Relaxed structures: Pmn21 Cu2HgSiSe4(010) on Pnma YF3(101)

1 cell of Cu2HgSiSe4(010) on 1 of YF3(101), with [001] along [010]; the film is strained by +4.0% and −3.7% in the plane and +0.5% along its normal. The learned potential PET-MAD placed the film on the substrate, for up to three pairs of terminations. DFT then relaxed up to 6 Å on each side of the interface, with the rest of the substrate held and the rest of the film rigid, and the same atoms of each slab alone.

The strained slab of Pmn21 Cu2HgSiSe4(010) alone (16 Cu, 8 Hg, 32 Se and 8 Si atoms), relaxed in r2SCAN+rVV10:
64
Lattice="6.835 0 0 0 7.7075 0 0 0 38.4" pbc="T T F"
Se 1.975 2.481 6.643
Se 1.975 6.658 6.642
Se 5.62 0.713 7.282
Cu 4.143 2.504 7.523
Cu 4.142 6.628 7.523
Si 1.09 0.715 7.762
Hg 1.056 4.57 8.008
Se 5.152 4.567 8.077
Hg 4.382 0.714 9.834
Se 1.651 0.715 9.991
Si 4.44 4.568 10.246
Se 2.134 4.567 10.458
Cu 0.92 2.622 11.224
Cu 0.92 6.513 11.221
Se 5.349 2.793 11.348
Se 5.35 6.342 11.347
Se 1.93 2.491 13.436
Se 1.933 6.647 13.433
Cu 4.347 2.652 13.559
Cu 4.352 6.482 13.561
Se 5.542 0.714 14.38
Si 1.02 0.714 14.565
Hg 0.903 4.571 14.807
Se 5.063 4.566 14.808
Se 1.645 0.713 16.78
Hg 4.322 0.715 16.781
Si 4.438 4.568 17.023
Se 2.125 4.567 17.207
Cu 0.933 2.631 18.027
Cu 0.932 6.503 18.027
Se 5.349 2.793 18.154
Se 5.35 6.342 18.153
Se 1.93 2.491 20.242
Se 1.933 6.647 20.238
Cu 4.347 2.652 20.364
Cu 4.352 6.482 20.366
Se 5.542 0.714 21.185
Si 1.02 0.714 21.371
Hg 0.903 4.571 21.613
Se 5.063 4.566 21.614
Se 1.645 0.713 23.586
Hg 4.322 0.715 23.587
Si 4.438 4.568 23.829
Se 2.125 4.567 24.013
Cu 0.933 2.631 24.833
Cu 0.932 6.503 24.833
Se 5.349 2.793 24.96
Se 5.35 6.342 24.959
Se 1.93 2.491 27.048
Se 1.933 6.647 27.044
Cu 4.347 2.652 27.17
Cu 4.352 6.482 27.172
Se 5.556 0.714 27.939
Si 1.017 0.714 28.138
Se 5.051 4.569 28.413
Hg 0.929 4.566 28.568
Se 1.711 0.712 30.311
Hg 4.428 0.72 30.39
Si 4.492 4.572 30.656
Cu 0.709 2.769 30.877
Cu 0.712 6.356 30.878
Se 2.205 4.561 31.115
Se 5.383 2.794 31.755
Se 5.382 6.347 31.755
